Relaxed structures: I4/mmm Y2BiO2(001) on P-3m1 Ce2N2Se(01-11)

4 cells of Y2BiO2(001) on 2 of Ce2N2Se(01-11), with [010] along [2-1-10]; the film is strained by +1.6% and +0.5% in the plane and −0.5% along its normal. The learned potential PET-MAD placed the film on the substrate, for up to three pairs of terminations. DFT then relaxed up to 6 Å on each side of the interface, with the rest of the substrate held and the rest of the film rigid, and the same atoms of each slab alone.

The interface (8 Bi, 32 Ce, 32 N, 16 O, 16 Se and 16 Y atoms), relaxed in r2SCAN+rVV10:
120
Lattice="3.9178 0 0 0 15.4936 0 0 0 50.4" pbc="T T F"
N 0 6.138 7.108
N 1.959 13.884 7.108
Se 0.003 2.685 7.585
Se 1.962 10.432 7.585
Ce 1.959 5.121 7.654
Ce 0.001 12.868 7.654
Ce 1.958 0.337 7.995
Ce 3.917 8.084 7.995
N 1.96 7.164 8.772
N 0.001 14.911 8.772
N 1.957 4.548 9.876
N 3.916 12.295 9.876
Ce 3.917 3.538 10.634
Ce 1.958 11.285 10.634
Se 1.962 1.209 10.815
Se 0.003 8.956 10.815
Ce 1.959 6.6 10.964
Ce 0 14.347 10.964
N 0 5.578 11.683
N 1.959 13.325 11.683
N 0 3.024 12.948
N 1.959 10.771 12.948
Ce 1.959 2.034 13.723
Ce 0 9.781 13.723
Se 1.959 7.43 13.836
Se 0 15.177 13.836
Ce 0 5.08 13.949
Ce 1.959 12.826 13.949
N 1.959 4.089 14.725
N 0 11.836 14.725
N 1.959 1.538 15.998
N 0 9.285 15.998
Ce 0 0.548 16.773
Ce 1.959 8.295 16.773
Se 0 5.944 16.886
Se 1.959 13.691 16.886
Ce 1.959 3.594 16.999
Ce 0 11.34 16.999
N 0 2.603 17.775
N 1.959 10.35 17.775
N 0 0.052 19.048
N 1.959 7.799 19.048
Ce 0 6.809 19.824
Ce 1.959 14.556 19.824
Se 1.959 4.458 19.936
Se 0 12.205 19.936
Ce 0 2.107 20.049
Ce 1.959 9.854 20.049
N 1.959 1.117 20.825
N 0 8.864 20.825
N 0 6.313 22.098
N 1.959 14.06 22.098
Ce 1.959 5.323 22.874
Ce 0 13.069 22.874
Se 0 2.972 22.987
Se 1.959 10.719 22.987
Ce 1.959 0.622 23.099
Ce 0 8.368 23.099
N 1.959 7.378 23.875
N 0 15.125 23.875
N 1.952 4.83 25.163
N 0.01 12.582 25.172
Ce 3.907 3.827 25.873
Ce 1.976 11.567 25.89
Se 1.951 1.456 26.046
Ce 1.955 6.859 26.142
Se 0.016 9.209 26.074
Ce 0.007 14.61 26.118
N 3.911 5.872 27.018
N 1.966 13.652 27.048
N 3.866 3.247 28.165
N 2.043 11.04 28.187
Ce 1.912 2.308 28.829
Ce 0.07 10.077 28.887
Ce 2.041 13.034 29.143
Ce 3.869 5.264 29.154
Se 1.988 7.749 29.538
Se 3.825 0.079 29.89
N 1.891 4.191 30.069
N 0.158 11.9 30.192
Y 1.56 11.604 32.206
Y 1.687 3.887 32.315
Y 1.648 7.726 32.334
Y 1.673 15.48 32.26
O 1.673 1.903 33.229
O 1.623 9.681 33.223
O 1.647 13.535 33.19
O 3.631 3.87 33.273
O 1.654 5.812 33.313
O 3.599 7.733 33.256
O 3.576 11.597 33.283
O 3.629 15.47 33.289
Y 3.631 1.907 34.422
Y 3.584 9.7 34.426
Y 3.601 13.524 34.4
Y 3.615 5.794 34.478
Bi 1.649 3.857 36.539
Bi 1.649 7.731 36.539
Bi 1.649 11.604 36.539
Bi 1.649 15.478 36.539
Y 3.598 1.924 38.734
Y 3.598 5.797 38.734
Y 3.598 9.67 38.734
Y 3.598 13.544 38.734
O 1.641 1.922 39.801
O 3.6 3.859 39.82
O 1.641 5.795 39.801
O 3.6 7.732 39.82
O 1.641 9.669 39.801
O 3.6 11.606 39.82
O 1.641 13.542 39.801
O 3.6 15.479 39.82
Y 1.639 3.858 40.907
Y 1.639 7.732 40.907
Y 1.639 11.605 40.907
Y 1.639 15.478 40.907
Bi 3.6 1.92 43.371
Bi 3.6 5.794 43.371
Bi 3.6 9.667 43.371
Bi 3.6 13.541 43.371

The strained slab of I4/mmm Y2BiO2(001) alone (8 Bi, 16 O and 16 Y atoms), relaxed in r2SCAN+rVV10:
40
Lattice="3.9178 0 0 0 15.4936 0 0 0 25.6" pbc="T T F"
Y 1.662 3.84 7.3
Y 1.662 7.713 7.3
Y 1.662 11.586 7.3
Y 1.662 15.46 7.3
O 1.663 1.902 8.239
O 3.621 3.84 8.218
O 1.662 5.776 8.24
O 3.621 7.713 8.218
O 1.662 9.649 8.239
O 3.621 11.586 8.218
O 1.663 13.523 8.239
O 3.621 15.46 8.218
Y 3.621 1.903 9.456
Y 3.62 5.777 9.456
Y 3.622 9.65 9.456
Y 3.621 13.523 9.456
Bi 1.662 3.838 11.488
Bi 1.662 7.712 11.488
Bi 1.662 11.585 11.488
Bi 1.662 15.459 11.488
Y 3.611 1.904 13.684
Y 3.611 5.778 13.684
Y 3.611 9.651 13.684
Y 3.611 13.525 13.684
O 1.654 1.903 14.75
O 3.612 3.84 14.769
O 1.654 5.776 14.75
O 3.612 7.713 14.769
O 1.654 9.65 14.75
O 3.612 11.587 14.769
O 1.654 13.523 14.75
O 3.612 15.46 14.769
Y 1.652 3.839 15.857
Y 1.652 7.712 15.857
Y 1.652 11.586 15.857
Y 1.652 15.459 15.857
Bi 3.613 1.901 18.321
Bi 3.613 5.775 18.321
Bi 3.613 9.648 18.321
Bi 3.613 13.521 18.321

The interface (8 Bi, 32 Ce, 32 N, 16 O, 16 Se and 16 Y atoms), relaxed in r2SCAN+rVV10:
120
Lattice="3.9178 0 0 0 15.4936 0 0 0 50.4" pbc="T T F"
N 0 6.138 7.313
N 1.959 13.884 7.313
Se 0.003 2.685 7.79
Se 1.962 10.432 7.79
Ce 1.959 5.121 7.859
Ce 0.001 12.868 7.859
Ce 1.958 0.337 8.201
Ce 3.917 8.084 8.201
N 1.96 7.164 8.977
N 0.001 14.911 8.977
N 1.957 4.548 10.081
N 3.916 12.295 10.081
Ce 3.917 3.538 10.839
Ce 1.958 11.285 10.839
Se 1.962 1.209 11.02
Se 0.003 8.956 11.02
Ce 1.959 6.6 11.17
Ce 0 14.347 11.17
N 0 5.578 11.888
N 1.959 13.325 11.888
N 0 3.024 13.153
N 1.959 10.771 13.153
Ce 1.959 2.034 13.928
Ce 0 9.781 13.928
Se 1.959 7.43 14.041
Se 0 15.177 14.041
Ce 0 5.08 14.154
Ce 1.959 12.826 14.154
N 1.959 4.089 14.93
N 0 11.836 14.93
N 1.959 1.538 16.203
N 0 9.285 16.203
Ce 0 0.548 16.979
Ce 1.959 8.295 16.979
Se 0 5.944 17.091
Se 1.959 13.691 17.091
Ce 1.959 3.594 17.204
Ce 0 11.34 17.204
N 0 2.603 17.98
N 1.959 10.35 17.98
N 0 0.052 19.253
N 1.959 7.799 19.253
Ce 0 6.809 20.029
Ce 1.959 14.556 20.029
Se 1.959 4.458 20.142
Se 0 12.205 20.142
Ce 0 2.107 20.255
Ce 1.959 9.854 20.255
N 1.959 1.117 21.03
N 0 8.864 21.03
N 0 6.313 22.303
N 1.959 14.06 22.303
Ce 1.959 5.323 23.079
Ce 0 13.069 23.079
Se 0 2.972 23.192
Se 1.959 10.719 23.192
Ce 1.959 0.622 23.305
Ce 0 8.368 23.305
N 1.959 7.378 24.08
N 0 15.125 24.08
N 1.954 4.822 25.353
N 0.005 12.567 25.352
Ce 3.911 3.836 26.11
Ce 1.966 11.582 26.111
Se 1.954 1.497 26.267
Ce 1.953 6.885 26.349
Se 0.004 9.242 26.271
Ce 0.006 14.631 26.347
N 3.912 5.881 27.132
N 1.965 13.629 27.127
N 3.893 3.318 28.42
N 1.984 11.064 28.419
Ce 1.928 2.346 29.156
Ce 0.027 10.098 29.168
Se 1.972 7.72 29.302
Ce 1.995 13.172 29.35
Se 3.902 15.479 29.3
Ce 3.884 5.425 29.354
N 1.929 4.432 30.165
N 0.03 12.187 30.159
Bi 1.068 1.508 32.306
Bi 1.394 4.639 32.276
Bi 1.051 9.308 32.284
Bi 0.627 12.424 32.262
Y 3.013 7.142 34.543
Y 3 14.887 34.561
Y 3.046 3.147 34.673
Y 2.964 10.902 34.68
O 3.034 5.175 35.572
O 1.055 7.084 35.552
O 2.976 12.921 35.59
O 1.039 14.831 35.57
O 3.016 1.239 35.731
O 1.081 3.21 35.701
O 2.997 8.981 35.721
O 1.013 10.955 35.706
Y 1.07 5.176 36.736
Y 1.059 1.247 36.816
Y 1.036 8.989 36.809
Y 1.023 12.921 36.75
Bi 3.006 3.201 38.875
Bi 3.006 7.074 38.875
Bi 3.006 10.947 38.875
Bi 3.006 14.821 38.875
Y 1.044 1.266 40.918
Y 1.044 5.139 40.918
Y 1.044 9.012 40.918
Y 1.044 12.886 40.918
O 3.005 1.266 42.126
O 3.005 5.139 42.126
O 3.005 9.013 42.126
O 3.005 12.886 42.126
O 1.045 3.204 42.153
O 1.045 7.078 42.153
O 1.045 10.951 42.153
O 1.045 14.824 42.153
Y 3.004 3.204 43.082
Y 3.004 7.078 43.082
Y 3.004 10.951 43.082
Y 3.004 14.825 43.082

The strained slab of I4/mmm Y2BiO2(001) alone (8 Bi, 16 O and 16 Y atoms), relaxed in r2SCAN+rVV10:
40
Lattice="3.9178 0 0 0 15.4936 0 0 0 25.6" pbc="T T F"
Bi 1.048 8.604 7.248
Bi 1.048 0.909 7.26
Bi 1.042 5.533 7.266
Bi 1.043 13.332 7.254
Y 3.003 3.238 9.739
Y 3.003 10.985 9.733
Y 3.003 7.107 9.802
Y 3.003 14.858 9.801
O 1.045 3.236 10.775
O 3.004 9.074 10.85
O 1.045 10.983 10.765
O 3.004 1.326 10.855
O 3.004 5.146 10.858
O 1.045 7.109 10.894
O 3.004 12.891 10.852
O 1.045 14.856 10.894
Y 1.045 1.316 11.93
Y 1.045 5.156 11.932
Y 1.045 9.063 11.926
Y 1.045 12.903 11.928
Bi 3.007 3.234 14.105
Bi 3.007 7.108 14.105
Bi 3.007 10.981 14.105
Bi 3.007 14.854 14.105
Y 1.045 1.299 16.147
Y 1.045 5.173 16.147
Y 1.045 9.046 16.147
Y 1.045 12.919 16.147
O 3.006 1.3 17.356
O 1.046 3.238 17.383
O 3.006 5.173 17.356
O 1.046 7.111 17.383
O 3.006 9.046 17.356
O 1.046 10.984 17.383
O 3.006 12.92 17.356
O 1.046 14.858 17.383
Y 3.005 3.238 18.311
Y 3.005 7.111 18.311
Y 3.005 10.985 18.311
Y 3.005 14.858 18.311
